Relaxed structures from a DFT study of interstitial H near the interface of nitrided SiO2 on 4H-SiC(11-20)

They can include metastable forms and reference structures, such as a clean host or a free molecule. Learned potentials proposed many of the starting structures, and made any amorphous part.

A periodic cell (C68H5N12O60Si107, charge +1), relaxed in r2SCAN:
252
Lattice="10.6618 0 0 0 10.0772 0 0.2082 1.0451 27.3764" pbc="T T T"
Si 2.597 0.221 0.542
C 2.713 2.156 0.543
Si 0.933 2.895 0.62
Si 8.026 0.413 0.712
Si 9.936 5.389 0.666
Si 6.24 7.831 0.691
Si 0.879 7.871 0.716
C 6.311 9.698 0.685
Si 6.269 2.859 0.771
N 0.87 4.656 0.841
Si 4.594 5.272 0.774
N 0.984 9.628 0.828
N 7.853 2.16 0.904
N 6.213 4.614 0.897
N 4.641 7.048 0.869
N 9.981 7.146 0.882
Si 3.538 7.874 1.871
C 0.04 2.139 2.126
C 8.934 4.674 2.121
C 3.61 9.697 2.079
Si 0.066 0.253 2.166
Si 5.386 0.278 2.177
C 5.346 2.153 2.235
Si 3.58 2.746 2.195
Si 8.909 2.783 2.174
C 3.588 4.655 2.224
Si 1.816 5.273 2.186
Si 7.166 5.282 2.202
C 1.859 7.173 2.165
C 7.194 7.173 2.153
Si 8.975 7.807 2.182
C 8.958 9.706 2.152
H 3.558 7.251 3.427
Si 2.713 0.215 3.713
Si 8.07 0.251 3.732
C 2.697 2.113 3.721
C 8.066 2.148 3.747
Si 0.919 2.755 3.72
C 0.942 4.656 3.739
Si 9.823 5.284 3.727
C 9.835 7.187 3.742
Si 6.308 7.82 3.721
C 0.937 9.691 3.729
C 6.272 9.696 3.715
Si 6.276 2.754 3.765
C 6.297 4.645 3.762
Si 4.512 5.202 3.796
Si 0.957 7.809 3.752
C 4.55 7.105 3.89
Si 0.058 0.242 5.286
Si 5.396 0.238 5.28
C 0.053 2.136 5.271
C 5.383 2.128 5.288
Si 3.598 2.733 5.29
Si 8.939 2.761 5.293
C 3.602 4.617 5.308
C 8.942 4.652 5.272
Si 1.829 5.265 5.292
Si 7.167 5.278 5.298
C 1.854 7.17 5.281
C 7.16 7.178 5.265
Si 8.947 7.801 5.287
C 3.617 9.677 5.263
C 8.942 9.688 5.272
Si 3.624 7.801 5.402
C 2.715 2.123 6.826
C 8.05 2.135 6.828
Si 0.939 2.754 6.825
Si 6.273 2.756 6.832
C 0.943 4.644 6.824
C 6.277 4.647 6.83
Si 9.83 5.277 6.824
C 9.832 7.171 6.817
Si 0.945 7.794 6.829
Si 6.287 7.798 6.831
C 0.944 9.682 6.823
C 6.277 9.683 6.813
Si 2.718 10.313 6.829
Si 8.056 10.319 6.825
Si 4.499 5.262 6.851
C 4.513 7.162 6.881
C 5.381 2.133 8.357
C 10.715 2.13 8.36
Si 3.604 2.752 8.379
Si 8.938 2.755 8.376
C 3.605 4.64 8.373
C 8.941 4.644 8.36
Si 1.83 5.273 8.371
Si 7.167 5.278 8.372
C 1.837 7.169 8.356
C 7.176 7.171 8.352
Si 3.613 7.795 8.404
Si 8.949 7.795 8.366
C 3.61 9.684 8.365
C 8.945 9.684 8.359
Si 5.388 10.317 8.36
Si 10.72 10.314 8.38
C 2.712 2.131 9.919
C 8.045 2.133 9.912
Si 0.933 2.75 9.913
Si 6.268 2.76 9.9
C 0.939 4.639 9.901
C 6.275 4.649 9.902
Si 4.5 5.276 9.914
Si 9.825 5.271 9.909
C 4.511 7.173 9.923
C 9.84 7.167 9.892
Si 0.954 7.791 9.902
Si 6.288 7.798 9.898
C 0.947 9.681 9.924
C 6.279 9.685 9.883
Si 2.723 10.314 9.922
Si 8.057 10.316 9.908
C 5.383 2.145 11.426
C 10.705 2.126 11.445
C 8.925 4.638 11.449
C 3.619 4.653 11.443
Si 1.834 5.264 11.439
Si 7.153 5.283 11.447
C 1.85 7.171 11.419
C 7.18 7.179 11.421
Si 8.966 7.797 11.434
C 8.941 9.688 11.444
Si 5.4 10.321 11.422
Si 8.921 2.743 11.471
Si 3.594 2.761 11.468
Si 3.631 7.796 11.468
C 3.612 9.693 11.462
Si 10.719 10.306 11.484
C 2.668 2.142 13.044
C 8.021 2.124 13.044
Si 0.892 2.719 13.019
Si 6.253 2.769 12.988
C 0.932 4.623 12.981
C 6.267 4.659 13.02
Si 4.482 5.288 13.009
Si 9.845 5.281 12.966
C 4.554 7.17 13.025
C 9.889 7.168 12.961
Si 0.995 7.786 12.981
Si 6.32 7.795 12.985
C 6.294 9.69 12.956
Si 2.706 10.335 13.016
Si 8.07 10.296 13.018
C 0.952 9.674 13.081
N 2.015 7.103 14.243
N 10.575 2.002 14.328
N 5.225 2.14 14.259
N 3.492 4.623 14.318
N 7.325 7.136 14.279
Si 1.882 5.368 14.42
Si 8.937 7.815 14.445
N 9.011 9.577 14.351
Si 5.349 10.454 14.38
Si 8.992 2.764 14.546
Si 3.645 2.871 14.479
C 8.998 4.666 14.549
Si 7.242 5.376 14.473
Si 3.589 7.82 14.492
C 3.651 9.685 14.49
Si 10.6 10.327 14.571
H 3.142 10.042 15.396
O 6.354 10.113 15.586
O 0.916 5.151 15.734
H 8.41 2.266 15.81
O 6.459 4.924 15.811
O 9.646 7.108 15.752
Si 9.978 5.497 15.924
O 4.183 7.313 15.914
O 3.147 2.515 16.003
O 0.444 9.889 16.081
O 4.156 4.679 17.129
Si 5.739 5.045 17.236
Si 6.397 10.012 17.169
Si 3.334 3.32 17.419
O 9.528 5.048 17.411
Si 4.641 7.59 17.438
O 5.139 9.114 17.628
O 7.78 9.334 17.589
Si 0.532 9.969 17.716
O 6.41 1.408 17.78
O 5.845 6.56 17.772
O 0.384 1.443 18.114
O 1.894 3.582 18.072
O 6.408 3.994 18.256
O 1.959 9.436 18.262
O 4.217 2.503 18.516
O 3.426 7.33 18.471
O 10.084 9.14 18.576
Si 5.826 2.561 18.72
Si 0.939 2.661 19
Si 9.865 5.017 18.991
Si 8.529 9.277 19.012
O 0.423 6.045 19.309
Si 2.742 8.508 19.339
O 10.319 3.534 19.448
O 7.887 8.018 19.795
O 8.611 5.482 19.916
O 8.265 10.582 19.948
O 3.939 9.319 20.06
O 6.301 2.323 20.231
O 1.823 2.152 20.252
O 1.78 7.912 20.5
Si 0.656 6.787 20.733
Si 8.429 6.86 20.768
Si 7.204 1.197 20.963
O 9.896 7.394 21.238
Si 4.557 9.779 21.471
O 6.142 10.142 21.464
Si 2.352 1.839 21.726
O 3.737 1.034 21.853
O 1.04 5.706 21.888
O 7.458 6.631 22.035
O 8.052 1.952 22.128
O 1.158 0.997 22.447
O 4.295 8.583 22.533
O 2.649 3.174 22.604
O 9.682 4.109 22.636
O 6.999 4.216 22.937
Si 8.323 3.276 23.026
Si 0.182 5.149 23.145
Si 6.834 5.793 23.283
O 5.299 6.304 23.561
Si 4.936 7.881 23.828
O 10.182 6.356 23.966
Si 1.016 10.858 24.036
O 6.385 8.539 24.059
Si 2.318 3.394 24.168
O 1.201 4.539 24.238
O 10.136 10.727 24.433
O 1.9 9.59 24.48
O 8.581 2.798 24.567
O 7.682 5.986 24.666
O 1.665 2.055 24.806
O 8.897 8.259 25.03
O 7.564 10.527 25.023
O 3.604 3.755 25.071
Si 9.095 6.656 25.094
O 4.003 8.226 25.131
Si 8.896 1.345 25.181
Si 7.444 8.935 25.176
Si 2.833 9.18 25.72
Si 4.043 4.007 26.593
O 9.527 6.127 26.571
O 6.936 8.394 26.616
O 3.374 10.492 26.599
O 9.181 1.329 26.773
O 5.592 3.487 26.824
H 0.396 3.626 26.766
O 4.108 5.634 26.842
O 1.866 8.39 26.765
H 5.988 11.084 27.164

A periodic cell (C68H5N12O60Si107, net moment 1 μB), relaxed in r2SCAN:
252
Lattice="10.6618 0 0 0 10.0772 0 0.2082 1.0451 27.3764" pbc="T T T"
C 2.723 2.135 0.55
Si 2.635 0.173 0.588
Si 0.947 2.888 0.619
Si 8.012 0.405 0.718
Si 9.95 5.39 0.674
Si 6.195 7.82 0.704
C 6.3 9.693 0.693
Si 6.266 2.857 0.774
N 0.877 4.652 0.837
Si 4.586 5.29 0.771
Si 0.934 7.843 0.761
N 1.005 9.605 0.836
N 7.85 2.155 0.898
N 6.209 4.61 0.89
N 4.622 7.041 0.902
N 10.008 7.141 0.891
Si 0.066 0.252 2.142
C 0.031 2.125 2.1
C 8.931 4.674 2.115
C 7.202 7.175 2.145
C 3.62 9.658 2.117
C 8.958 9.703 2.147
Si 5.376 0.267 2.193
C 5.348 2.151 2.237
Si 3.583 2.746 2.19
Si 8.91 2.783 2.163
C 3.58 4.648 2.216
Si 1.817 5.278 2.192
Si 7.163 5.288 2.189
C 1.87 7.16 2.219
Si 3.645 7.757 2.202
Si 8.976 7.803 2.172
Si 2.724 0.225 3.695
Si 8.07 0.253 3.727
C 2.701 2.107 3.703
C 8.064 2.157 3.74
Si 0.912 2.715 3.707
C 0.902 4.615 3.692
Si 9.815 5.289 3.719
C 9.831 7.192 3.745
Si 6.3 7.803 3.727
Si 0.938 7.853 3.72
C 0.927 9.727 3.716
C 6.289 9.694 3.721
Si 6.272 2.774 3.756
C 6.285 4.668 3.751
Si 4.495 5.283 3.756
C 4.514 7.185 3.764
Si 0.049 0.246 5.279
Si 5.413 0.256 5.269
C 5.399 2.135 5.285
C 10.691 2.122 5.271
Si 3.6 2.718 5.272
Si 8.933 2.764 5.285
Si 1.82 4.607 5.279
C 3.659 4.617 5.286
C 8.939 4.658 5.27
Si 7.161 5.288 5.287
H 1.856 6.358 5.287
C 7.173 7.181 5.273
C 1.843 7.441 5.287
Si 8.947 7.804 5.282
Si 3.657 7.862 5.288
C 3.634 9.729 5.261
C 8.94 9.688 5.274
C 2.727 2.122 6.838
C 8.049 2.143 6.829
Si 0.937 2.72 6.82
Si 6.271 2.768 6.823
C 6.275 4.657 6.827
Si 4.498 5.285 6.825
Si 9.825 5.288 6.817
C 4.501 7.183 6.824
C 9.838 7.183 6.819
Si 6.283 7.804 6.813
C 0.936 9.726 6.842
C 6.28 9.691 6.813
Si 2.728 10.323 6.823
Si 8.056 10.325 6.819
C 0.911 4.618 6.871
Si 0.932 7.857 6.852
C 7.17 7.178 8.348
Si 5.389 10.324 8.35
C 5.383 2.142 8.356
C 10.705 2.131 8.376
Si 3.607 2.761 8.37
Si 8.936 2.764 8.37
C 3.605 4.655 8.36
C 8.936 4.654 8.359
Si 1.829 5.284 8.362
Si 7.163 5.285 8.361
C 1.837 7.181 8.351
Si 3.616 7.802 8.366
Si 8.944 7.801 8.358
C 3.612 9.687 8.363
C 8.941 9.689 8.361
Si 10.712 10.331 8.388
C 2.712 2.14 9.916
C 8.042 2.14 9.912
Si 0.932 2.759 9.907
Si 6.266 2.767 9.893
C 0.94 4.649 9.9
C 6.272 4.656 9.899
Si 4.498 5.285 9.898
Si 9.824 5.279 9.899
C 4.51 7.181 9.905
C 9.839 7.175 9.89
Si 0.956 7.798 9.896
Si 6.287 7.805 9.886
C 0.948 9.686 9.928
C 6.278 9.693 9.882
Si 2.724 10.32 9.911
Si 8.055 10.323 9.901
C 10.705 2.133 11.446
C 5.382 2.152 11.425
C 8.925 4.645 11.446
C 3.619 4.66 11.436
Si 1.833 5.271 11.432
Si 7.151 5.29 11.437
C 1.851 7.178 11.417
C 7.178 7.186 11.416
Si 3.631 7.803 11.45
Si 8.966 7.803 11.426
C 8.941 9.695 11.443
Si 5.399 10.327 11.414
Si 3.593 2.768 11.459
Si 8.921 2.75 11.464
C 3.612 9.7 11.458
Si 10.719 10.313 11.479
C 2.667 2.148 13.042
C 8.02 2.13 13.043
Si 0.891 2.725 13.015
Si 6.252 2.775 12.981
C 0.932 4.629 12.979
C 6.267 4.665 13.016
Si 4.482 5.293 12.998
Si 9.844 5.287 12.959
C 4.554 7.176 13.015
C 9.889 7.174 12.958
Si 0.996 7.792 12.975
Si 6.32 7.801 12.975
C 6.294 9.696 12.953
Si 2.707 10.341 13.008
Si 8.071 10.302 13.012
C 0.952 9.68 13.081
N 2.015 7.109 14.241
N 10.575 2.008 14.329
N 5.226 2.146 14.259
N 3.493 4.63 14.314
N 7.324 7.142 14.276
Si 1.882 5.374 14.413
Si 8.937 7.821 14.438
N 9.011 9.583 14.35
Si 5.349 10.459 14.373
Si 8.991 2.769 14.54
Si 3.644 2.877 14.471
C 8.998 4.672 14.546
Si 7.241 5.383 14.465
Si 3.591 7.824 14.48
C 3.652 9.69 14.485
Si 10.6 10.332 14.566
H 3.142 10.045 15.391
O 6.352 10.118 15.582
O 0.919 5.157 15.731
O 9.644 7.113 15.749
H 8.411 2.274 15.808
O 6.459 4.931 15.807
Si 9.978 5.502 15.917
O 4.185 7.319 15.906
O 3.144 2.523 15.999
O 0.444 9.896 16.081
O 4.154 4.683 17.13
Si 5.738 5.049 17.23
Si 6.397 10.015 17.164
Si 3.334 3.321 17.416
O 9.535 5.053 17.408
Si 4.639 7.595 17.43
O 5.139 9.118 17.624
O 7.778 9.334 17.587
Si 0.532 9.972 17.715
O 6.414 1.41 17.777
O 5.841 6.564 17.769
O 0.385 1.445 18.12
O 1.899 3.577 18.083
O 6.407 3.998 18.25
O 1.958 9.44 18.264
O 4.22 2.502 18.51
O 3.424 7.335 18.462
O 10.083 9.142 18.571
Si 5.829 2.563 18.716
Si 0.941 2.659 19.011
Si 9.871 5.021 18.988
Si 8.528 9.278 19.01
O 0.431 6.045 19.311
Si 2.745 8.51 19.339
O 10.32 3.537 19.446
O 7.887 8.019 19.793
O 8.615 5.488 19.909
O 8.267 10.586 19.942
O 3.944 9.315 20.059
O 6.306 2.327 20.225
O 1.811 2.146 20.269
O 1.784 7.911 20.498
Si 0.659 6.788 20.737
Si 8.431 6.862 20.769
Si 7.208 1.202 20.962
O 9.899 7.402 21.23
Si 4.562 9.778 21.474
O 6.147 10.144 21.456
Si 2.35 1.828 21.744
O 3.747 1.039 21.841
O 1.038 5.71 21.892
O 7.462 6.626 22.031
O 8.059 1.958 22.119
O 1.177 0.965 22.467
O 4.303 8.581 22.53
O 2.643 3.166 22.615
O 9.687 4.112 22.636
O 7.006 4.216 22.934
Si 8.33 3.276 23.032
Si 0.183 5.153 23.156
Si 6.84 5.793 23.289
O 5.303 6.303 23.551
Si 4.942 7.88 23.835
O 10.177 6.363 23.965
O 6.395 8.532 24.048
Si 1.025 10.84 24.064
Si 2.318 3.391 24.185
O 1.207 4.545 24.24
O 10.137 10.717 24.433
O 1.912 9.583 24.518
O 8.59 2.789 24.564
O 7.689 5.982 24.665
O 1.653 2.057 24.812
O 8.887 8.26 25.041
O 7.561 10.525 25.007
O 3.607 3.747 25.076
Si 9.097 6.66 25.108
O 4.012 8.22 25.129
Si 8.897 1.334 25.187
Si 7.432 8.936 25.19
Si 2.855 9.171 25.763
Si 4.044 3.996 26.608
O 9.535 6.125 26.573
O 6.905 8.401 26.615
O 3.398 10.491 26.605
O 9.171 1.317 26.774
O 5.597 3.478 26.82
H 0.418 3.628 26.755
O 4.111 5.624 26.837
O 1.894 8.365 26.79
H 5.966 11.085 27.18

A periodic cell (C68H5N12O60Si107, net moment 1 μB), relaxed in r2SCAN:
252
Lattice="10.6618 0 0 0 10.0772 0 0.2082 1.0451 27.3764" pbc="T T T"
Si 2.583 0.199 0.529
C 2.703 2.159 0.543
Si 0.931 2.892 0.629
Si 8.017 0.397 0.73
Si 9.932 5.393 0.673
Si 6.232 7.811 0.729
Si 0.874 7.874 0.701
C 6.305 9.682 0.707
Si 6.266 2.847 0.785
N 0.862 4.651 0.845
Si 4.598 5.27 0.788
N 0.951 9.641 0.822
N 7.852 2.147 0.913
N 6.218 4.601 0.908
N 4.656 7.022 0.871
N 9.957 7.147 0.871
Si 3.34 7.962 1.512
C 0.039 2.133 2.138
C 8.934 4.664 2.127
C 3.605 9.724 2.078
Si 0.064 0.247 2.174
Si 5.372 0.26 2.197
C 5.347 2.142 2.248
Si 3.577 2.739 2.2
Si 8.911 2.774 2.182
C 3.585 4.649 2.23
Si 1.814 5.273 2.193
Si 7.167 5.271 2.215
C 1.815 7.142 2.166
C 7.204 7.159 2.179
Si 8.978 7.795 2.188
C 8.956 9.696 2.164
H 4.006 7.525 3.169
Si 2.727 0.204 3.698
Si 8.07 0.237 3.739
C 2.697 2.106 3.73
Si 0.923 2.747 3.725
C 0.943 4.64 3.748
Si 9.83 5.276 3.73
Si 0.976 7.787 3.738
C 0.946 9.677 3.731
C 6.282 9.677 3.731
C 8.069 2.137 3.756
Si 6.278 2.747 3.771
C 6.299 4.632 3.774
Si 4.509 5.227 3.794
C 9.844 7.177 3.751
Si 6.337 7.788 3.768
C 4.62 7.092 3.95
Si 0.07 0.227 5.282
Si 5.398 0.221 5.279
C 0.059 2.121 5.279
C 5.386 2.115 5.296
Si 3.603 2.726 5.286
Si 8.947 2.748 5.295
C 3.609 4.608 5.312
C 8.951 4.637 5.28
Si 1.837 5.257 5.289
Si 7.178 5.266 5.303
C 1.86 7.157 5.284
C 7.206 7.162 5.303
Si 8.972 7.788 5.297
C 3.62 9.663 5.265
C 8.953 9.677 5.281
Si 3.636 7.777 5.366
C 2.722 2.111 6.831
C 8.056 2.123 6.835
Si 0.948 2.742 6.824
Si 6.277 2.745 6.831
C 0.952 4.631 6.83
C 6.284 4.635 6.838
Si 4.504 5.255 6.846
Si 9.841 5.266 6.824
C 9.854 7.16 6.832
Si 0.964 7.782 6.826
Si 6.296 7.783 6.835
C 0.954 9.67 6.829
C 6.285 9.671 6.821
Si 2.728 10.298 6.821
Si 8.063 10.306 6.824
C 4.519 7.153 6.883
C 5.388 2.122 8.364
C 10.722 2.119 8.365
Si 3.611 2.741 8.375
Si 8.945 2.744 8.374
C 3.613 4.629 8.378
C 8.948 4.633 8.366
Si 1.839 5.263 8.368
Si 7.174 5.268 8.372
C 1.85 7.159 8.364
C 7.185 7.161 8.365
Si 3.625 7.784 8.398
Si 8.96 7.784 8.366
C 3.617 9.674 8.369
C 8.953 9.673 8.365
Si 0.067 10.303 8.376
Si 5.395 10.305 8.358
C 2.719 2.121 9.922
C 8.051 2.123 9.917
Si 0.94 2.74 9.911
Si 6.274 2.75 9.899
C 0.946 4.63 9.905
C 6.281 4.639 9.908
Si 4.506 5.267 9.911
Si 9.832 5.262 9.908
C 4.52 7.164 9.929
C 9.849 7.158 9.899
Si 0.964 7.781 9.9
Si 6.297 7.788 9.899
C 0.955 9.671 9.929
C 6.286 9.676 9.889
Si 2.73 10.303 9.918
Si 8.064 10.306 9.906
C 5.389 2.136 11.431
C 10.711 2.117 11.448
C 3.626 4.645 11.447
Si 1.84 5.256 11.438
Si 7.159 5.275 11.447
C 1.858 7.163 11.425
C 7.187 7.171 11.428
Si 8.974 7.788 11.434
C 8.948 9.68 11.449
Si 5.406 10.312 11.421
Si 8.927 2.735 11.469
Si 3.6 2.753 11.465
C 8.932 4.629 11.454
Si 3.639 7.788 11.466
C 3.619 9.685 11.466
Si 10.725 10.297 11.483
C 2.672 2.134 13.046
C 8.026 2.116 13.048
Si 0.897 2.712 13.018
Si 6.258 2.762 12.988
C 0.937 4.615 12.984
C 6.272 4.651 13.025
Si 4.488 5.28 13.008
Si 9.851 5.273 12.966
C 4.561 7.163 13.031
C 9.896 7.161 12.966
Si 1.002 7.779 12.981
Si 6.326 7.788 12.986
C 6.3 9.683 12.961
Si 2.712 10.327 13.014
Si 8.077 10.289 13.017
C 0.958 9.667 13.086
N 2.02 7.097 14.248
N 10.581 1.997 14.332
N 5.23 2.134 14.264
N 3.496 4.617 14.321
N 7.33 7.131 14.285
Si 1.886 5.362 14.419
Si 8.943 7.81 14.444
N 9.016 9.571 14.355
Si 5.353 10.448 14.379
Si 8.997 2.757 14.545
Si 3.648 2.865 14.475
Si 7.247 5.372 14.473
Si 3.595 7.814 14.492
C 3.656 9.679 14.492
C 9.003 4.66 14.553
Si 10.604 10.322 14.572
H 3.147 10.036 15.397
O 6.355 10.111 15.59
O 0.92 5.147 15.736
H 8.417 2.262 15.813
O 6.466 4.928 15.818
O 9.65 7.105 15.755
Si 9.981 5.494 15.924
O 4.183 7.315 15.921
O 3.15 2.514 16.002
O 0.44 9.894 16.092
O 4.156 4.686 17.126
Si 5.739 5.051 17.236
Si 6.395 10.019 17.173
Si 3.332 3.327 17.412
O 9.527 5.052 17.414
Si 4.638 7.596 17.444
O 5.14 9.119 17.635
O 7.78 9.349 17.598
Si 0.527 9.982 17.725
O 6.401 1.416 17.782
O 5.84 6.565 17.78
O 0.384 1.458 18.122
O 1.889 3.598 18.056
O 6.403 4.001 18.261
O 1.954 9.447 18.27
O 4.21 2.513 18.514
O 3.423 7.342 18.477
O 10.079 9.161 18.591
Si 5.818 2.568 18.723
Si 0.943 2.682 18.998
Si 9.862 5.034 18.995
Si 8.522 9.291 19.025
O 0.415 6.071 19.306
Si 2.74 8.521 19.347
O 10.324 3.553 19.452
O 7.875 8.028 19.797
O 8.608 5.497 19.922
O 8.25 10.593 19.961
O 3.937 9.332 20.065
O 1.846 2.188 20.24
O 6.288 2.333 20.234
O 1.775 7.925 20.505
Si 0.644 6.806 20.736
Si 8.418 6.875 20.778
Si 7.19 1.212 20.979
O 9.886 7.42 21.234
Si 4.541 9.788 21.487
O 6.125 10.162 21.48
Si 2.337 1.867 21.728
O 3.705 1.034 21.865
O 1.017 5.716 21.88
O 7.445 6.648 22.04
O 8.04 1.973 22.133
O 1.104 1.054 22.41
O 4.292 8.58 22.53
O 2.65 3.196 22.607
O 9.682 4.11 22.656
O 6.993 4.237 22.933
Si 8.313 3.291 23.045
Si 0.176 5.165 23.155
Si 6.821 5.812 23.297
O 5.282 6.314 23.566
Si 4.905 7.89 23.851
O 10.16 6.373 23.957
Si 0.97 10.891 24.001
O 6.35 8.541 24.1
Si 2.311 3.415 24.175
O 1.222 4.589 24.235
O 1.879 9.627 24.39
O 10.094 10.742 24.404
O 8.55 2.808 24.581
O 7.672 5.997 24.672
O 1.595 2.095 24.773
O 8.879 8.272 25.013
O 7.535 10.533 25.019
O 3.598 3.743 25.08
Si 9.086 6.671 25.105
O 3.937 8.244 25.118
Si 8.867 1.348 25.19
Si 7.427 8.942 25.205
Si 2.763 9.226 25.678
O 3.3 10.592 26.469
Si 4.035 4.001 26.612
O 9.527 6.128 26.567
O 6.968 8.397 26.65
O 1.729 8.426 26.653
O 9.16 1.315 26.774
O 5.587 3.476 26.835
H 0.382 3.616 26.782
O 4.118 5.629 26.846
H 5.978 11.064 27.186
